Relaxed crystal structures

YOCl (P4/nmm), relaxed in r2SCAN+D4:
{"group": "P4/nmm", "origin": 2, "cell": {"a": 3.883, "c": 6.662}, "sites": [["Y", "2c", 0.25, 0.25, 0.1672], ["O", "2a", 0.75, 0.25, 0], ["Cl", "2c", 0.25, 0.25, 0.6292]]}

AcOF (R-3m), relaxed in r2SCAN+D4:
{"group": "R-3m", "cell": {"a": 4.179, "c": 20.844}, "sites": [["Ac", "6c", 0, 0, 0.2424], ["O", "6c", 0, 0, 0.1228], ["F", "6c", 0, 0, 0.3705]]}

BOF (P21/c), relaxed in r2SCAN+D4:
{"group": "P2_1/c", "cell": {"a": 5.662, "b": 4.366, "c": 4.555, "beta": 92.13}, "sites": [["B", "4e", 0.128, 0.0855, 0.1663], ["O", "4e", 0.9259, 0.849, 0.153], ["F", "4e", 0.3362, -0.0364, 0.2429]]}

BOCl (Pca21), relaxed in r2SCAN+D4:
{"group": "Pca2_1", "cell": {"a": 4.765, "b": 7.556, "c": 4.205}, "sites": [["B", "4a", 0.4045, 0.0845, 0.4335], ["O", "4a", 0.1267, 0.0343, 0.5899], ["Cl", "4a", 0.4956, 0.3099, 0.4894]]}

BOCl (P21/c), relaxed in r2SCAN+D4:
{"group": "P2_1/c", "cell": {"a": 7.634, "b": 4.477, "c": 4.736, "beta": 93.28}, "sites": [["B", "4e", 0.0923, 0.0985, 0.1637], ["O", "4e", 0.967, 0.8253, 0.1382], ["Cl", "4e", 0.3138, 0.9996, 0.2382]]}

BOF (Iba2), relaxed in r2SCAN+D4:
{"group": "Iba2", "cell": {"a": 4.601, "b": 11.654, "c": 4.127}, "sites": [["B", "8c", 0.1584, 0.3061, 0.4335], ["O", "8c", 0.8695, 0.2784, 0.5832], ["F", "8c", 0.239, 0.4137, 0.4924]]}
